Relaxed structures from a DFT study of an adlayer of CN on Mo/N-terminated β-Mo2N(001)

They can include metastable forms and reference structures, such as a clean host or a free molecule. Learned potentials proposed many of the starting structures, and made any amorphous part.

A slab (CMo72N37), relaxed in rev-vdW-DF2 with the first 72 atoms held:
110
Lattice="12.0037 0 0 -3.0009 9.0027 0 0 0 27.5" pbc="T T F"
Mo 1.511 1.5 6
Mo 7.512 1.5 6
Mo -1.49 4.501 6
Mo 4.511 4.501 6
Mo 1.51 7.502 6
Mo 7.512 7.502 6
N 0.01 0 6.094
N 6.012 0 6.094
N 3.011 3.001 6.094
N 9.013 3.001 6.094
N 0.01 6.002 6.094
N 6.012 6.002 6.094
Mo 4.511 1.5 6.189
Mo 10.513 1.5 6.189
Mo 1.511 4.501 6.189
Mo 7.512 4.501 6.189
Mo -1.49 7.502 6.189
Mo 4.511 7.502 6.189
Mo 3.011 0 7.997
Mo 9.013 0 7.997
Mo 0.01 3.001 7.997
Mo 6.012 3.001 7.997
Mo 3.011 6.002 7.997
Mo 9.013 6.002 7.997
N 1.511 1.5 8.091
N 7.512 1.5 8.091
N -1.49 4.501 8.091
N 4.511 4.501 8.091
N 1.51 7.502 8.091
N 7.512 7.502 8.091
Mo 0.01 0 8.185
Mo 6.012 0 8.185
Mo 3.011 3.001 8.185
Mo 9.013 3.001 8.185
Mo 0.01 6.002 8.185
Mo 6.012 6.002 8.185
Mo 4.511 1.5 9.993
Mo 10.513 1.5 9.993
Mo 1.511 4.501 9.993
Mo 7.512 4.501 9.993
Mo -1.49 7.502 9.993
Mo 4.511 7.502 9.993
N 3.011 0 10.088
N 9.013 0 10.088
N 0.01 3.001 10.088
N 6.012 3.001 10.088
N 3.011 6.002 10.088
N 9.013 6.002 10.088
Mo 1.511 1.5 10.182
Mo 7.512 1.5 10.182
Mo -1.49 4.501 10.182
Mo 4.511 4.501 10.182
Mo 1.51 7.502 10.182
Mo 7.512 7.502 10.182
Mo 0.01 0 11.99
Mo 6.012 0 11.99
Mo 3.011 3.001 11.99
Mo 9.013 3.001 11.99
Mo 0.01 6.002 11.99
Mo 6.012 6.002 11.99
N 4.511 1.5 12.084
N 10.513 1.5 12.084
N 1.511 4.501 12.084
N 7.512 4.501 12.084
N -1.49 7.502 12.084
N 4.511 7.502 12.084
Mo 3.011 0 12.178
Mo 9.013 0 12.178
Mo 0.01 3.001 12.178
Mo 6.012 3.001 12.178
Mo 3.011 6.002 12.178
Mo 9.013 6.002 12.178
N -2.99 8.997 14.047
Mo 1.518 1.488 14.108
Mo 7.516 1.491 14.137
N 3.007 3.006 14.069
N 9.017 2.995 14.051
N 0.005 6.013 14.056
N 6.028 5.973 14.066
N 3.027 8.985 14.051
Mo 4.506 1.494 14.219
Mo -1.504 4.523 14.152
Mo 4.515 4.452 14.207
Mo 7.563 4.538 14.243
Mo -1.534 7.471 14.249
Mo 1.532 7.504 14.158
Mo 4.514 7.461 14.247
Mo 7.529 7.49 14.163
Mo 10.505 1.496 14.255
Mo 1.519 4.527 14.261
Mo -0.019 3.023 15.958
Mo 9.053 3.022 16.046
Mo 3.006 5.997 16.006
Mo 9.007 5.998 15.99
Mo 6.016 8.977 15.978
Mo 8.955 8.989 16.042
Mo 3.048 0.113 16.068
Mo 5.981 0.088 16.074
Mo 6.004 2.922 16.074
Mo 3.089 2.964 16.124
Mo 0.011 6.027 16.051
Mo 6.009 5.999 16.058
N 1.386 1.53 16.192
N 7.613 1.496 16.265
N -1.492 4.546 16.343
N 1.529 7.48 16.314
N 4.531 4.545 16.367
N 7.506 7.473 16.351
C 4.726 1.511 17.112
N 3.546 1.512 17.635

A slab (CMo72N37), relaxed in rev-vdW-DF2 with the first 72 atoms held:
110
Lattice="12.0037 0 0 -3.0009 9.0027 0 0 0 27.5" pbc="T T F"
Mo 1.511 1.5 6
Mo 7.512 1.5 6
Mo -1.49 4.501 6
Mo 4.511 4.501 6
Mo 1.51 7.502 6
Mo 7.512 7.502 6
N 0.01 0 6.094
N 6.012 0 6.094
N 3.011 3.001 6.094
N 9.013 3.001 6.094
N 0.01 6.002 6.094
N 6.012 6.002 6.094
Mo 4.511 1.5 6.189
Mo 10.513 1.5 6.189
Mo 1.511 4.501 6.189
Mo 7.512 4.501 6.189
Mo -1.49 7.502 6.189
Mo 4.511 7.502 6.189
Mo 3.011 0 7.997
Mo 9.013 0 7.997
Mo 0.01 3.001 7.997
Mo 6.012 3.001 7.997
Mo 3.011 6.002 7.997
Mo 9.013 6.002 7.997
N 1.511 1.5 8.091
N 7.512 1.5 8.091
N -1.49 4.501 8.091
N 4.511 4.501 8.091
N 1.51 7.502 8.091
N 7.512 7.502 8.091
Mo 0.01 0 8.185
Mo 6.012 0 8.185
Mo 3.011 3.001 8.185
Mo 9.013 3.001 8.185
Mo 0.01 6.002 8.185
Mo 6.012 6.002 8.185
Mo 4.511 1.5 9.993
Mo 10.513 1.5 9.993
Mo 1.511 4.501 9.993
Mo 7.512 4.501 9.993
Mo -1.49 7.502 9.993
Mo 4.511 7.502 9.993
N 3.011 0 10.088
N 9.013 0 10.088
N 0.01 3.001 10.088
N 6.012 3.001 10.088
N 3.011 6.002 10.088
N 9.013 6.002 10.088
Mo 1.511 1.5 10.182
Mo 7.512 1.5 10.182
Mo -1.49 4.501 10.182
Mo 4.511 4.501 10.182
Mo 1.51 7.502 10.182
Mo 7.512 7.502 10.182
Mo 0.01 0 11.99
Mo 6.012 0 11.99
Mo 3.011 3.001 11.99
Mo 9.013 3.001 11.99
Mo 0.01 6.002 11.99
Mo 6.012 6.002 11.99
N 4.511 1.5 12.084
N 10.513 1.5 12.084
N 1.511 4.501 12.084
N 7.512 4.501 12.084
N -1.49 7.502 12.084
N 4.511 7.502 12.084
Mo 3.011 0 12.178
Mo 9.013 0 12.178
Mo 0.01 3.001 12.178
Mo 6.012 3.001 12.178
Mo 3.011 6.002 12.178
Mo 9.013 6.002 12.178
N 6.012 6.006 14.047
N -0.004 0.027 14.066
N 3.016 2.995 14.069
N 9.009 3.005 14.051
Mo -1.493 4.51 14.138
Mo 4.504 4.513 14.107
N -0.005 6.018 14.051
N 3.017 8.991 14.056
Mo 1.508 1.55 14.208
Mo 7.526 1.479 14.152
Mo 10.463 1.464 14.243
Mo 1.516 4.508 14.219
Mo -1.492 7.544 14.247
Mo 1.49 7.5 14.158
Mo 4.555 7.534 14.249
Mo 7.496 7.513 14.163
Mo 4.503 1.475 14.261
Mo 7.52 4.505 14.256
Mo 3.017 0.006 16.006
Mo 9.019 0.004 15.99
Mo 6.042 2.979 15.958
Mo 8.971 2.981 16.046
Mo 6.068 6.016 16.042
Mo 9.009 6.028 15.978
Mo 0.013 0.003 16.058
Mo 2.932 3.036 16.125
Mo 0.017 3.079 16.075
Mo 0.039 5.914 16.073
Mo 2.974 5.889 16.069
Mo 3.01 8.978 16.05
N 4.635 4.471 16.191
N 7.514 1.456 16.343
N 10.413 4.506 16.265
N 1.492 7.525 16.313
N 1.49 1.456 16.368
N 7.518 7.531 16.35
C 1.297 4.491 17.11
N 2.476 4.489 17.634

A slab (C2Mo72N38), relaxed in rev-vdW-DF2 with the first 72 atoms held:
112
Lattice="12.0037 0 0 -3.0009 9.0027 0 0 0 27.5" pbc="T T F"
Mo 1.511 1.5 6
Mo 7.512 1.5 6
Mo -1.49 4.501 6
Mo 4.511 4.501 6
Mo 1.51 7.502 6
Mo 7.512 7.502 6
N 0.01 0 6.094
N 6.012 0 6.094
N 3.011 3.001 6.094
N 9.013 3.001 6.094
N 0.01 6.002 6.094
N 6.012 6.002 6.094
Mo 4.511 1.5 6.189
Mo 10.513 1.5 6.189
Mo 1.511 4.501 6.189
Mo 7.512 4.501 6.189
Mo -1.49 7.502 6.189
Mo 4.511 7.502 6.189
Mo 3.011 0 7.997
Mo 9.013 0 7.997
Mo 0.01 3.001 7.997
Mo 6.012 3.001 7.997
Mo 3.011 6.002 7.997
Mo 9.013 6.002 7.997
N 1.511 1.5 8.091
N 7.512 1.5 8.091
N -1.49 4.501 8.091
N 4.511 4.501 8.091
N 1.51 7.502 8.091
N 7.512 7.502 8.091
Mo 0.01 0 8.185
Mo 6.012 0 8.185
Mo 3.011 3.001 8.185
Mo 9.013 3.001 8.185
Mo 0.01 6.002 8.185
Mo 6.012 6.002 8.185
Mo 4.511 1.5 9.993
Mo 10.513 1.5 9.993
Mo 1.511 4.501 9.993
Mo 7.512 4.501 9.993
Mo -1.49 7.502 9.993
Mo 4.511 7.502 9.993
N 3.011 0 10.088
N 9.013 0 10.088
N 0.01 3.001 10.088
N 6.012 3.001 10.088
N 3.011 6.002 10.088
N 9.013 6.002 10.088
Mo 1.511 1.5 10.182
Mo 7.512 1.5 10.182
Mo -1.49 4.501 10.182
Mo 4.511 4.501 10.182
Mo 1.51 7.502 10.182
Mo 7.512 7.502 10.182
Mo 0.01 0 11.99
Mo 6.012 0 11.99
Mo 3.011 3.001 11.99
Mo 9.013 3.001 11.99
Mo 0.01 6.002 11.99
Mo 6.012 6.002 11.99
N 4.511 1.5 12.084
N 10.513 1.5 12.084
N 1.511 4.501 12.084
N 7.512 4.501 12.084
N -1.49 7.502 12.084
N 4.511 7.502 12.084
Mo 3.011 0 12.178
Mo 9.013 0 12.178
Mo 0.01 3.001 12.178
Mo 6.012 3.001 12.178
Mo 3.011 6.002 12.178
Mo 9.013 6.002 12.178
N 5.999 6.009 14.04
N 3.024 8.995 14.04
N 0.007 0.004 14.053
N 3.02 2.99 14.066
N 9.005 3.012 14.065
N 0.013 5.997 14.053
Mo 1.54 7.471 14.119
Mo 7.48 7.535 14.118
Mo 10.449 1.437 14.209
Mo 1.484 1.488 14.175
Mo 7.509 1.528 14.17
Mo -1.466 4.515 14.174
Mo 4.514 4.477 14.171
Mo 7.49 4.5 14.249
Mo 1.575 4.563 14.209
Mo -1.49 7.502 14.224
Mo 4.512 7.502 14.243
Mo 4.535 1.501 14.25
Mo 3.022 0.028 15.965
Mo 6.059 0.04 16.032
Mo 6.011 3.001 16.021
Mo 5.971 5.957 16.032
Mo 8.999 5.973 15.965
Mo 11.929 0.028 16.107
Mo 9.115 0.052 16.073
Mo 2.905 3.034 16.083
Mo 9.12 2.966 16.082
Mo 0.101 5.975 16.107
Mo 2.91 5.951 16.071
Mo 0.01 3.002 16.165
N 7.48 7.384 16.221
N 1.544 7.623 16.224
N 1.538 1.413 16.314
N 7.513 1.537 16.336
N 4.509 4.466 16.336
N -1.518 4.591 16.312
C 10.588 1.724 17.128
C 1.435 4.275 17.131
N 10.531 0.546 17.65
N 1.496 5.454 17.649

A slab (C2Mo72N38), relaxed in rev-vdW-DF2 with the first 72 atoms held:
112
Lattice="12.0037 0 0 -3.0009 9.0027 0 0 0 27.5" pbc="T T F"
Mo 1.511 1.5 6
Mo 7.512 1.5 6
Mo -1.49 4.501 6
Mo 4.511 4.501 6
Mo 1.51 7.502 6
Mo 7.512 7.502 6
N 0.01 0 6.094
N 6.012 0 6.094
N 3.011 3.001 6.094
N 9.013 3.001 6.094
N 0.01 6.002 6.094
N 6.012 6.002 6.094
Mo 4.511 1.5 6.189
Mo 10.513 1.5 6.189
Mo 1.511 4.501 6.189
Mo 7.512 4.501 6.189
Mo -1.49 7.502 6.189
Mo 4.511 7.502 6.189
Mo 3.011 0 7.997
Mo 9.013 0 7.997
Mo 0.01 3.001 7.997
Mo 6.012 3.001 7.997
Mo 3.011 6.002 7.997
Mo 9.013 6.002 7.997
N 1.511 1.5 8.091
N 7.512 1.5 8.091
N -1.49 4.501 8.091
N 4.511 4.501 8.091
N 1.51 7.502 8.091
N 7.512 7.502 8.091
Mo 0.01 0 8.185
Mo 6.012 0 8.185
Mo 3.011 3.001 8.185
Mo 9.013 3.001 8.185
Mo 0.01 6.002 8.185
Mo 6.012 6.002 8.185
Mo 4.511 1.5 9.993
Mo 10.513 1.5 9.993
Mo 1.511 4.501 9.993
Mo 7.512 4.501 9.993
Mo -1.49 7.502 9.993
Mo 4.511 7.502 9.993
N 3.011 0 10.088
N 9.013 0 10.088
N 0.01 3.001 10.088
N 6.012 3.001 10.088
N 3.011 6.002 10.088
N 9.013 6.002 10.088
Mo 1.511 1.5 10.182
Mo 7.512 1.5 10.182
Mo -1.49 4.501 10.182
Mo 4.511 4.501 10.182
Mo 1.51 7.502 10.182
Mo 7.512 7.502 10.182
Mo 0.01 0 11.99
Mo 6.012 0 11.99
Mo 3.011 3.001 11.99
Mo 9.013 3.001 11.99
Mo 0.01 6.002 11.99
Mo 6.012 6.002 11.99
N 4.511 1.5 12.084
N 10.513 1.5 12.084
N 1.511 4.501 12.084
N 7.512 4.501 12.084
N -1.49 7.502 12.084
N 4.511 7.502 12.084
Mo 3.011 0 12.178
Mo 9.013 0 12.178
Mo 0.01 3.001 12.178
Mo 6.012 3.001 12.178
Mo 3.011 6.002 12.178
Mo 9.013 6.002 12.178
N 3.009 2.996 14.049
N 6.027 5.995 14.047
N 3.027 8.989 14.043
Mo 7.528 1.471 14.059
N 9.005 2.998 14.068
Mo 4.504 4.502 14.131
N 0.016 5.985 14.064
N -2.97 8.99 14.058
Mo 1.54 1.498 14.175
Mo 4.504 1.489 14.217
Mo 10.51 1.496 14.226
Mo 1.557 4.533 14.223
Mo 10.501 4.453 14.201
Mo -1.537 7.424 14.229
Mo 1.518 7.52 14.162
Mo 4.482 7.465 14.223
Mo 7.551 7.496 14.16
Mo 7.566 4.563 14.252
Mo 5.896 2.949 16.031
Mo 0.001 5.963 16.046
Mo 3.008 6.014 15.966
Mo 9.007 6.002 16.01
Mo 6.011 6.098 16.033
Mo 3.066 0.017 16.073
Mo 9.05 0.115 16.072
Mo 11.964 0.088 16.079
N 7.425 1.5 16.121
Mo -0.004 2.919 16.086
Mo 3.132 2.978 16.105
Mo 9.098 2.988 16.119
Mo 2.853 8.963 16.069
N 4.522 4.645 16.249
N 1.566 1.515 16.283
N 1.466 7.398 16.337
N 7.546 7.489 16.339
N -1.487 4.548 16.384
C 10.706 1.525 17.122
C 4.529 1.266 17.152
N 9.521 1.528 17.632
N 4.537 2.447 17.647

A slab (C2Mo72N38), relaxed in rev-vdW-DF2 with the first 72 atoms held:
112
Lattice="12.0037 0 0 -3.0009 9.0027 0 0 0 27.5" pbc="T T F"
Mo 1.511 1.5 6
Mo 7.512 1.5 6
Mo -1.49 4.501 6
Mo 4.511 4.501 6
Mo 1.51 7.502 6
Mo 7.512 7.502 6
N 0.01 0 6.094
N 6.012 0 6.094
N 3.011 3.001 6.094
N 9.013 3.001 6.094
N 0.01 6.002 6.094
N 6.012 6.002 6.094
Mo 4.511 1.5 6.189
Mo 10.513 1.5 6.189
Mo 1.511 4.501 6.189
Mo 7.512 4.501 6.189
Mo -1.49 7.502 6.189
Mo 4.511 7.502 6.189
Mo 3.011 0 7.997
Mo 9.013 0 7.997
Mo 0.01 3.001 7.997
Mo 6.012 3.001 7.997
Mo 3.011 6.002 7.997
Mo 9.013 6.002 7.997
N 1.511 1.5 8.091
N 7.512 1.5 8.091
N -1.49 4.501 8.091
N 4.511 4.501 8.091
N 1.51 7.502 8.091
N 7.512 7.502 8.091
Mo 0.01 0 8.185
Mo 6.012 0 8.185
Mo 3.011 3.001 8.185
Mo 9.013 3.001 8.185
Mo 0.01 6.002 8.185
Mo 6.012 6.002 8.185
Mo 4.511 1.5 9.993
Mo 10.513 1.5 9.993
Mo 1.511 4.501 9.993
Mo 7.512 4.501 9.993
Mo -1.49 7.502 9.993
Mo 4.511 7.502 9.993
N 3.011 0 10.088
N 9.013 0 10.088
N 0.01 3.001 10.088
N 6.012 3.001 10.088
N 3.011 6.002 10.088
N 9.013 6.002 10.088
Mo 1.511 1.5 10.182
Mo 7.512 1.5 10.182
Mo -1.49 4.501 10.182
Mo 4.511 4.501 10.182
Mo 1.51 7.502 10.182
Mo 7.512 7.502 10.182
Mo 0.01 0 11.99
Mo 6.012 0 11.99
Mo 3.011 3.001 11.99
Mo 9.013 3.001 11.99
Mo 0.01 6.002 11.99
Mo 6.012 6.002 11.99
N 4.511 1.5 12.084
N 10.513 1.5 12.084
N 1.511 4.501 12.084
N 7.512 4.501 12.084
N -1.49 7.502 12.084
N 4.511 7.502 12.084
Mo 3.011 0 12.178
Mo 9.013 0 12.178
Mo 0.01 3.001 12.178
Mo 6.012 3.001 12.178
Mo 3.011 6.002 12.178
Mo 9.013 6.002 12.178
Mo 1.494 1.504 14.043
N -3.001 9.001 14.048
N 3.018 8.986 14.034
Mo 7.54 1.471 14.108
N 3.016 2.989 14.068
N 8.999 3.011 14.065
N 0.009 5.983 14.067
N 5.999 6.001 14.071
Mo 1.547 7.462 14.146
Mo 10.45 1.449 14.207
Mo 4.498 1.492 14.239
Mo 1.571 4.538 14.201
Mo 4.441 4.533 14.203
Mo 10.478 4.498 14.214
Mo -1.517 7.444 14.205
Mo 4.511 7.507 14.232
Mo 7.526 7.519 14.182
Mo 7.543 4.548 14.268
Mo 0.012 8.966 15.93
Mo 5.96 0.036 16.024
Mo 5.953 2.993 15.958
Mo 9.025 6.017 16.024
Mo 11.934 0.033 16.06
Mo 9.046 0.123 16.078
N 1.597 1.393 16.099
Mo 9.125 2.964 16.121
Mo 3.063 3.092 16.116
Mo 0.124 5.931 16.082
Mo 2.951 5.986 16.072
Mo 6.006 6.047 16.06
N 7.419 1.545 16.202
Mo 0.101 2.95 16.201
N 1.523 7.537 16.297
N -1.511 4.581 16.37
N 4.581 4.562 16.394
N 7.499 7.482 16.359
C 10.755 1.527 17.083
C 1.512 4.631 17.075
N 9.59 1.54 17.643
N 1.617 3.486 17.658

A slab (C2Mo72N38), relaxed in rev-vdW-DF2 with the first 72 atoms held:
112
Lattice="12.0037 0 0 -3.0009 9.0027 0 0 0 27.5" pbc="T T F"
Mo 1.511 1.5 6
Mo 7.512 1.5 6
Mo -1.49 4.501 6
Mo 4.511 4.501 6
Mo 1.51 7.502 6
Mo 7.512 7.502 6
N 0.01 0 6.094
N 6.012 0 6.094
N 3.011 3.001 6.094
N 9.013 3.001 6.094
N 0.01 6.002 6.094
N 6.012 6.002 6.094
Mo 4.511 1.5 6.189
Mo 10.513 1.5 6.189
Mo 1.511 4.501 6.189
Mo 7.512 4.501 6.189
Mo -1.49 7.502 6.189
Mo 4.511 7.502 6.189
Mo 3.011 0 7.997
Mo 9.013 0 7.997
Mo 0.01 3.001 7.997
Mo 6.012 3.001 7.997
Mo 3.011 6.002 7.997
Mo 9.013 6.002 7.997
N 1.511 1.5 8.091
N 7.512 1.5 8.091
N -1.49 4.501 8.091
N 4.511 4.501 8.091
N 1.51 7.502 8.091
N 7.512 7.502 8.091
Mo 0.01 0 8.185
Mo 6.012 0 8.185
Mo 3.011 3.001 8.185
Mo 9.013 3.001 8.185
Mo 0.01 6.002 8.185
Mo 6.012 6.002 8.185
Mo 4.511 1.5 9.993
Mo 10.513 1.5 9.993
Mo 1.511 4.501 9.993
Mo 7.512 4.501 9.993
Mo -1.49 7.502 9.993
Mo 4.511 7.502 9.993
N 3.011 0 10.088
N 9.013 0 10.088
N 0.01 3.001 10.088
N 6.012 3.001 10.088
N 3.011 6.002 10.088
N 9.013 6.002 10.088
Mo 1.511 1.5 10.182
Mo 7.512 1.5 10.182
Mo -1.49 4.501 10.182
Mo 4.511 4.501 10.182
Mo 1.51 7.502 10.182
Mo 7.512 7.502 10.182
Mo 0.01 0 11.99
Mo 6.012 0 11.99
Mo 3.011 3.001 11.99
Mo 9.013 3.001 11.99
Mo 0.01 6.002 11.99
Mo 6.012 6.002 11.99
N 4.511 1.5 12.084
N 10.513 1.5 12.084
N 1.511 4.501 12.084
N 7.512 4.501 12.084
N -1.49 7.502 12.084
N 4.511 7.502 12.084
Mo 3.011 0 12.178
Mo 9.013 0 12.178
Mo 0.01 3.001 12.178
Mo 6.012 3.001 12.178
Mo 3.011 6.002 12.178
Mo 9.013 6.002 12.178
N 11.999 0.007 14.047
N 3.012 3.006 14.049
N -0.007 6.016 14.043
N 6.006 0.017 14.064
Mo 1.519 1.5 14.132
N 9.02 3.004 14.069
Mo -1.506 4.531 14.057
N 5.991 6.015 14.057
Mo 4.465 1.469 14.223
Mo 7.524 1.55 14.201
Mo 1.518 4.512 14.217
Mo 4.481 4.505 14.174
Mo 7.516 4.506 14.226
Mo -1.461 7.539 14.223
Mo 1.502 7.485 14.162
Mo 7.473 7.51 14.16
Mo 4.558 7.58 14.228
Mo 10.461 1.438 14.252
Mo 6.022 0.037 16.046
Mo 9.019 0.001 16.01
Mo 0.125 3.053 16.032
Mo 9.016 8.905 16.033
Mo 0.013 8.99 15.965
Mo 2.889 3.022 16.105
Mo 8.928 3.012 16.12
Mo 6.026 3.084 16.085
N -1.403 4.502 16.119
Mo 6.064 5.914 16.078
Mo 8.975 5.887 16.071
Mo 0.168 6.041 16.069
Mo 2.956 5.985 16.072
N 1.5 1.357 16.249
N 4.456 4.488 16.282
N 7.479 7.516 16.34
N 1.554 7.606 16.338
N 7.508 1.454 16.383
C 7.321 4.476 17.121
C 1.495 4.733 17.15
N 1.484 3.555 17.649
N 8.505 4.473 17.632

A slab (C4Mo72N40), relaxed in rev-vdW-DF2 with the first 72 atoms held:
116
Lattice="12.0037 0 0 -3.0009 9.0027 0 0 0 27.5" pbc="T T F"
Mo 1.511 1.5 6
Mo 7.512 1.5 6
Mo -1.49 4.501 6
Mo 4.511 4.501 6
Mo 1.51 7.502 6
Mo 7.512 7.502 6
N 0.01 0 6.094
N 6.012 0 6.094
N 3.011 3.001 6.094
N 9.013 3.001 6.094
N 0.01 6.002 6.094
N 6.012 6.002 6.094
Mo 4.511 1.5 6.189
Mo 10.513 1.5 6.189
Mo 1.511 4.501 6.189
Mo 7.512 4.501 6.189
Mo -1.49 7.502 6.189
Mo 4.511 7.502 6.189
Mo 3.011 0 7.997
Mo 9.013 0 7.997
Mo 0.01 3.001 7.997
Mo 6.012 3.001 7.997
Mo 3.011 6.002 7.997
Mo 9.013 6.002 7.997
N 1.511 1.5 8.091
N 7.512 1.5 8.091
N -1.49 4.501 8.091
N 4.511 4.501 8.091
N 1.51 7.502 8.091
N 7.512 7.502 8.091
Mo 0.01 0 8.185
Mo 6.012 0 8.185
Mo 3.011 3.001 8.185
Mo 9.013 3.001 8.185
Mo 0.01 6.002 8.185
Mo 6.012 6.002 8.185
Mo 4.511 1.5 9.993
Mo 10.513 1.5 9.993
Mo 1.511 4.501 9.993
Mo 7.512 4.501 9.993
Mo -1.49 7.502 9.993
Mo 4.511 7.502 9.993
N 3.011 0 10.088
N 9.013 0 10.088
N 0.01 3.001 10.088
N 6.012 3.001 10.088
N 3.011 6.002 10.088
N 9.013 6.002 10.088
Mo 1.511 1.5 10.182
Mo 7.512 1.5 10.182
Mo -1.49 4.501 10.182
Mo 4.511 4.501 10.182
Mo 1.51 7.502 10.182
Mo 7.512 7.502 10.182
Mo 0.01 0 11.99
Mo 6.012 0 11.99
Mo 3.011 3.001 11.99
Mo 9.013 3.001 11.99
Mo 0.01 6.002 11.99
Mo 6.012 6.002 11.99
N 4.511 1.5 12.084
N 10.513 1.5 12.084
N 1.511 4.501 12.084
N 7.512 4.501 12.084
N -1.49 7.502 12.084
N 4.511 7.502 12.084
Mo 3.011 0 12.178
Mo 9.013 0 12.178
Mo 0.01 3.001 12.178
Mo 6.012 3.001 12.178
Mo 3.011 6.002 12.178
Mo 9.013 6.002 12.178
Mo -1.5 4.544 13.994
Mo 4.502 4.545 13.994
N -0.012 6.041 14.015
N 5.99 6.041 14.015
N 0.007 0.033 14.08
N 6.009 0.033 14.08
N 3 3.011 14.106
N 9.002 3.011 14.106
Mo 1.487 7.519 14.139
Mo 7.489 7.519 14.139
Mo 4.43 1.44 14.215
Mo 10.432 1.439 14.215
Mo 1.559 4.561 14.185
Mo 7.561 4.561 14.185
Mo -1.518 7.53 14.205
Mo 4.484 7.53 14.205
Mo 1.51 1.522 14.287
Mo 7.511 1.522 14.287
N -1.473 4.542 16.039
N 4.529 4.542 16.038
Mo 2.94 5.845 16.002
Mo 8.942 5.844 16.003
Mo 0.127 5.903 16.015
Mo 6.129 5.902 16.015
Mo 3.112 0.044 16.081
Mo 9.114 0.044 16.081
Mo 5.906 0.095 16.128
Mo 11.908 0.095 16.128
Mo 0.003 3.05 16.139
Mo 6.005 3.05 16.14
Mo 2.923 2.961 16.174
Mo 8.925 2.961 16.174
N 1.535 7.454 16.248
N 7.537 7.453 16.248
N 1.498 1.41 16.458
N 7.5 1.41 16.458
C 4.489 1.777 17.098
C 10.491 1.777 17.099
C 1.334 4.434 17.099
C 7.336 4.434 17.099
N 4.506 0.625 17.667
N 10.509 0.625 17.667
N 2.485 4.468 17.67
N 8.487 4.467 17.671

A slab (C4Mo72N40), relaxed in rev-vdW-DF2 with the first 72 atoms held:
116
Lattice="12.0037 0 0 -3.0009 9.0027 0 0 0 27.5" pbc="T T F"
Mo 1.511 1.5 6
Mo 7.512 1.5 6
Mo -1.49 4.501 6
Mo 4.511 4.501 6
Mo 1.51 7.502 6
Mo 7.512 7.502 6
N 0.01 0 6.094
N 6.012 0 6.094
N 3.011 3.001 6.094
N 9.013 3.001 6.094
N 0.01 6.002 6.094
N 6.012 6.002 6.094
Mo 4.511 1.5 6.189
Mo 10.513 1.5 6.189
Mo 1.511 4.501 6.189
Mo 7.512 4.501 6.189
Mo -1.49 7.502 6.189
Mo 4.511 7.502 6.189
Mo 3.011 0 7.997
Mo 9.013 0 7.997
Mo 0.01 3.001 7.997
Mo 6.012 3.001 7.997
Mo 3.011 6.002 7.997
Mo 9.013 6.002 7.997
N 1.511 1.5 8.091
N 7.512 1.5 8.091
N -1.49 4.501 8.091
N 4.511 4.501 8.091
N 1.51 7.502 8.091
N 7.512 7.502 8.091
Mo 0.01 0 8.185
Mo 6.012 0 8.185
Mo 3.011 3.001 8.185
Mo 9.013 3.001 8.185
Mo 0.01 6.002 8.185
Mo 6.012 6.002 8.185
Mo 4.511 1.5 9.993
Mo 10.513 1.5 9.993
Mo 1.511 4.501 9.993
Mo 7.512 4.501 9.993
Mo -1.49 7.502 9.993
Mo 4.511 7.502 9.993
N 3.011 0 10.088
N 9.013 0 10.088
N 0.01 3.001 10.088
N 6.012 3.001 10.088
N 3.011 6.002 10.088
N 9.013 6.002 10.088
Mo 1.511 1.5 10.182
Mo 7.512 1.5 10.182
Mo -1.49 4.501 10.182
Mo 4.511 4.501 10.182
Mo 1.51 7.502 10.182
Mo 7.512 7.502 10.182
Mo 0.01 0 11.99
Mo 6.012 0 11.99
Mo 3.011 3.001 11.99
Mo 9.013 3.001 11.99
Mo 0.01 6.002 11.99
Mo 6.012 6.002 11.99
N 4.511 1.5 12.084
N 10.513 1.5 12.084
N 1.511 4.501 12.084
N 7.512 4.501 12.084
N -1.49 7.502 12.084
N 4.511 7.502 12.084
Mo 3.011 0 12.179
Mo 9.013 0 12.179
Mo 0.01 3.001 12.179
Mo 6.012 3.001 12.179
Mo 3.011 6.002 12.179
Mo 9.013 6.002 12.179
N 5.995 0.006 14.042
N 11.997 0.005 14.042
Mo 1.51 1.5 13.994
Mo 7.511 1.501 13.994
N 3.024 2.999 14.045
N 9.027 2.999 14.045
N 0.008 6.003 14.104
N 6.01 6.002 14.104
Mo 4.509 1.5 14.237
Mo 10.511 1.499 14.237
Mo 1.455 4.447 14.194
Mo 7.457 4.447 14.193
Mo 4.484 4.499 14.221
Mo 10.486 4.499 14.222
Mo 1.54 7.504 14.216
Mo 7.541 7.505 14.217
Mo -1.435 7.561 14.193
Mo 4.566 7.561 14.193
N 1.51 1.499 16.033
N 7.511 1.499 16.033
Mo 0.133 3.073 15.997
Mo 6.135 3.074 15.997
Mo -0.114 8.927 15.999
Mo 5.887 8.927 16
Mo 2.927 3.125 16.095
Mo 8.929 3.125 16.095
Mo -2.91 8.878 16.093
Mo 3.091 8.878 16.093
Mo 0.001 5.999 16.152
Mo 3.011 6.002 16.176
Mo 6.003 6 16.153
Mo 9.013 6.002 16.176
N -1.458 4.426 16.36
N 4.545 4.426 16.36
N 1.475 7.572 16.351
N 7.477 7.573 16.352
C 1.54 4.765 17.158
C 7.541 4.766 17.157
C -1.526 7.241 17.16
C 4.475 7.241 17.161
N 1.495 3.557 17.608
N 7.497 3.557 17.607
N -1.478 8.449 17.61
N 4.522 8.449 17.61
